Relaxed crystal structures

Cu2ZnSnSe2S2 (Fmm2), relaxed in HSE06:
{"group": "Fmm2", "cell": {"a": 7.815, "b": 7.924, "c": 11.247}, "sites": [["Cu", "8b", 0.25, 0.25, 0], ["Zn", "4a", 0, 0, 0.2294], ["Sn", "4a", 0, 0, 0.7361], ["Se", "8c", 0, 0.2413, 0.3687], ["S", "8d", 0.248, 0, 0.1069]]}

Cs2Cu2SnSe4 (Ibam), relaxed in HSE06:
{"group": "Ibam", "cell": {"a": 5.911, "b": 12.199, "c": 14.767}, "sites": [["Cs", "8j", 0.2278, 0.3768, 0], ["Cu", "8g", 0, 0.2723, 0.25], ["Sn", "4a", 0, 0, 0.25], ["Se", "16k", 0.2263, 0.1316, 0.1519]]}

Cs3CuSn4 (Pmmn), relaxed in HSE06:
{"group": "Pmmn", "origin": 2, "cell": {"a": 7.567, "b": 14.105, "c": 6.516}, "sites": [["Cs", "2b", 0.25, 0.75, 0.4559], ["Cs", "4e", 0.25, 0.51, 0.8384], ["Cu", "2a", 0.25, 0.25, 0.6875], ["Sn", "4f", 0.4505, 0.25, 0.0329], ["Sn", "4e", 0.25, 0.3568, 0.341]]}

Ba6Cu3Sn3SbSe16 (R3c), relaxed in HSE06:
{"group": "R3c", "cell": {"a": 21.597, "c": 13.125}, "sites": [["Ba", "18b", 0.0785, 0.1666, 0.1813], ["Ba", "18b", 0.2626, 0.0027, 0.4961], ["Cu", "18b", 0.8278, 0.0378, 0.4212], ["Sn", "18b", 0.8649, 0.1802, 0.188], ["Sb", "6a", 0, 0, 0.4584], ["Se", "6a", 0, 0, 0.27], ["Se", "18b", 0.9904, 0.2431, 0.2515], ["Se", "18b", 0.9399, 0.0659, 0.5233], ["Se", "18b", 0.7999, 0.049, 0.2393], ["Se", "18b", 0.8169, 0.6794, 0.9942], ["Se", "18b", 0.4421, 0.2035, 0.2582]]}

Ba3Cu2Sn2Se8 (I-42d), relaxed in HSE06:
{"group": "I-42d", "cell": {"a": 15.225, "c": 15.364}, "sites": [["Ba", "8d", 0.9893, 0.25, 0.125], ["Ba", "8d", 0.2662, 0.25, 0.125], ["Ba", "8c", 0, 0, 0.3638], ["Cu", "8d", 0.6252, 0.25, 0.125], ["Cu", "8c", 0, 0, 0.0824], ["Sn", "16e", 0.2298, 0.9736, 0.1527], ["Se", "16e", 0.1292, 0.8808, 0.2426], ["Se", "16e", 0.3183, 0.8829, 0.0458], ["Se", "16e", 0.3307, 0.0691, 0.2436], ["Se", "16e", 0.1317, 0.0776, 0.0637]]}

Ba3Cu2Sn2Se8 (Fdd2), relaxed in HSE06:
{"group": "Fdd2", "cell": {"a": 21.414, "b": 21.29, "c": 15.471}, "sites": [["Ba", "16b", 0.1243, 0.1352, 0.125], ["Ba", "16b", 0.2572, 0.9889, 0.1215], ["Ba", "8a", 0, 0, 0.3824], ["Ba", "8a", 0, 0, 0.6455], ["Cu", "16b", 0.4372, 0.8089, 0.1312], ["Cu", "8a", 0, 0, 0.9845], ["Cu", "8a", 0, 0, 0.1524], ["Sn", "16b", 0.1018, 0.8771, 0.1509], ["Sn", "16b", 0.8737, 0.8975, 0.8532], ["Se", "16b", 0.0016, 0.8935, 0.2342], ["Se", "16b", 0.8723, 0.9911, 0.7564], ["Se", "16b", 0.1005, 0.7841, 0.0502], ["Se", "16b", 0.781, 0.8998, 0.9566], ["Se", "16b", 0.1975, 0.8733, 0.2472], ["Se", "16b", 0.8689, 0.7975, 0.7636], ["Se", "16b", 0.1031, 0.9791, 0.0628], ["Se", "16b", 0.9725, 0.8915, 0.9441]]}

Ba6Cu3Sn3SbTe16 (R3c), relaxed in HSE06:
{"group": "R3c", "cell": {"a": 23.085, "c": 14.033}, "sites": [["Ba", "18b", 0.0788, 0.1665, 0.1813], ["Ba", "18b", 0.2616, 0.0016, 0.5007], ["Cu", "18b", 0.8294, 0.0378, 0.4226], ["Sn", "18b", 0.864, 0.1797, 0.19], ["Sb", "6a", 0, 0, 0.4606], ["Te", "6a", 0, 0, 0.2675], ["Te", "18b", 0.9915, 0.2435, 0.2554], ["Te", "18b", 0.9381, 0.0675, 0.5263], ["Te", "18b", 0.7982, 0.0467, 0.2434], ["Te", "18b", 0.8186, 0.6803, 0.9933], ["Te", "18b", 0.4447, 0.2056, 0.26]]}

Sr9Pb3Cu6Sn6Sb2Se32 (R3), relaxed in r2SCAN:
{"group": "R3", "cell": {"a": 21.009, "c": 12.727}, "sites": [["Sr", "9b", 0.0775, 0.1657, 0.1813], ["Sr", "9b", 0.8326, 0.9183, 0.6747], ["Sr", "9b", 0.9959, 0.7363, 0.9933], ["Pb", "9b", 0.2681, 0.0031, 0.4906], ["Cu", "9b", 0.8291, 0.0398, 0.4213], ["Cu", "9b", 0.9614, 0.1699, 0.924], ["Sn", "9b", 0.8612, 0.1793, 0.1879], ["Sn", "9b", 0.8216, 0.1379, 0.6876], ["Sb", "3a", 0, 0, 0.4619], ["Sb", "3a", 0, 0, 0.9588], ["Se", "3a", 0, 0, 0.2661], ["Se", "3a", 0, 0, 0.7634], ["Se", "9b", 0.992, 0.2472, 0.2524], ["Se", "9b", 0.7572, 0.0076, 0.749], ["Se", "9b", 0.9373, 0.0678, 0.5289], ["Se", "9b", 0.9309, 0.0607, 0.0307], ["Se", "9b", 0.7945, 0.0435, 0.2378], ["Se", "9b", 0.9568, 0.2072, 0.7426], ["Se", "9b", 0.8178, 0.677, 0.9885], ["Se", "9b", 0.3238, 0.1804, 0.4872], ["Se", "9b", 0.4485, 0.2108, 0.2594], ["Se", "9b", 0.7914, 0.5525, 0.7574]]}

Ba6Sr3Pb3Cu6Sn6Sb2S32 (R3), relaxed in HSE06:
{"group": "R3", "cell": {"a": 20.485, "c": 12.371}, "sites": [["Ba", "9b", 0.0762, 0.1687, 0.1813], ["Ba", "9b", 0.8298, 0.9174, 0.6761], ["Sr", "9b", 0.997, 0.7353, 0.9986], ["Pb", "9b", 0.264, 0.9919, 0.4843], ["Cu", "9b", 0.8291, 0.0369, 0.4206], ["Cu", "9b", 0.9638, 0.1694, 0.9242], ["Sn", "9b", 0.8632, 0.1801, 0.1928], ["Sn", "9b", 0.8189, 0.1334, 0.6883], ["Sb", "3a", 0, 0, 0.4575], ["Sb", "3a", 0, 0, 0.9555], ["S", "3a", 0, 0, 0.2696], ["S", "3a", 0, 0, 0.768], ["S", "9b", 0.9901, 0.2539, 0.2543], ["S", "9b", 0.7536, 0.0095, 0.7573], ["S", "9b", 0.9406, 0.0656, 0.5203], ["S", "9b", 0.9324, 0.0566, 0.022], ["S", "9b", 0.7986, 0.0488, 0.2394], ["S", "9b", 0.9495, 0.2026, 0.7456], ["S", "9b", 0.8197, 0.6826, 0.999], ["S", "9b", 0.3198, 0.1846, 0.495], ["S", "9b", 0.4429, 0.2077, 0.2614], ["S", "9b", 0.7949, 0.5594, 0.7582]]}

Ba6Sr3Pb3Cu6Sn6Sb2S32 (P1), relaxed in HSE06:
{"group": "P1", "cell": {"a": 12.511, "b": 12.486, "c": 12.527, "alpha": 109.56, "beta": 109.74, "gamma": 109.56}, "sites": [["Ba", "1a", 0.2575, 0.2738, 0.0126], ["Ba", "1a", 0.274, 0.0149, 0.2494], ["Ba", "1a", 0.021, 0.2565, 0.2694], ["Ba", "1a", 0.5068, 0.7574, 0.749], ["Ba", "1a", 0.7616, 0.7519, 0.5007], ["Ba", "1a", 0.7604, 0.5073, 0.7596], ["Sr", "1a", 0.9893, 0.7385, 0.2537], ["Sr", "1a", 0.7436, 0.2625, 0.9907], ["Sr", "1a", 0.2602, 0.9984, 0.7302], ["Pb", "1a", 0.7512, 0.2439, 0.4619], ["Pb", "1a", 0.2168, 0.4817, 0.7391], ["Pb", "1a", 0.4938, 0.7421, 0.2054], ["Cu", "1a", 0.2587, 0.6227, 0.3784], ["Cu", "1a", 0.622, 0.379, 0.2452], ["Cu", "1a", 0.3769, 0.2511, 0.6213], ["Cu", "1a", 0.8876, 0.1319, 0.7493], ["Cu", "1a", 0.1321, 0.7534, 0.882], ["Cu", "1a", 0.7525, 0.8858, 0.1213], ["Sn", "1a", 0.0587, 0.511, 0.0111], ["Sn", "1a", 0.5099, 0.013, 0.0472], ["Sn", "1a", 0.0064, 0.0538, 0.5016], ["Sn", "1a", 0.0102, 0.5578, 0.5069], ["Sn", "1a", 0.552, 0.503, -0.0057], ["Sn", "1a", 0.4587, 0.4538, 0.4526], ["Sb", "1a", 0.5131, 0.0054, 0.5486], ["Sb", "1a", 0.9567, 0.9552, 0.9506], ["S", "1a", 0.2687, 0.2644, 0.2614], ["S", "1a", 0.7706, 0.7684, 0.7641], ["S", "1a", 0.2453, 0.5168, -0.0039], ["S", "1a", 0.5231, 0.008, 0.2395], ["S", "1a", -0.0009, 0.2445, 0.5096], ["S", "1a", 0.5117, 0.0134, 0.7372], ["S", "1a", 0.0147, 0.7464, 0.503], ["S", "1a", 0.7458, 0.507, 0.0068], ["S", "1a", 0.4689, 0.6488, 0.4526], ["S", "1a", 0.6525, 0.451, 0.4578], ["S", "1a", 0.4611, 0.4621, 0.6473], ["S", "1a", 0.9534, 0.1457, 0.9595], ["S", "1a", 0.1458, 0.963, 0.9458], ["S", "1a", 0.9637, 0.9505, 0.1394], ["S", "1a", 0.0459, 0.4983, 0.1942], ["S", "1a", 0.4959, 0.1951, 0.0314], ["S", "1a", 0.1862, 0.0382, 0.4829], ["S", "1a", 0.6961, 1.0002, 0.5409], ["S", "1a", 1.0031, 0.5418, 0.6916], ["S", "1a", 0.5416, 0.6928, 0.9921], ["S", "1a", 0.8138, 0.8599, 0.3093], ["S", "1a", 0.8643, 0.3194, 0.8199], ["S", "1a", 0.3175, 0.8221, 0.8529], ["S", "1a", 0.8206, 0.3587, 0.3107], ["S", "1a", 0.3538, 0.3076, 0.8105], ["S", "1a", 0.3168, 0.8214, 0.3618], ["S", "1a", 0.7045, 0.0253, 0.0447], ["S", "1a", 0.0211, 0.0518, 0.6965], ["S", "1a", 0.058, 0.7066, 0.024], ["S", "1a", 0.5516, 0.5232, 0.1923], ["S", "1a", 0.5183, 0.1964, 0.5501], ["S", "1a", 0.2027, 0.5501, 0.5194]]}
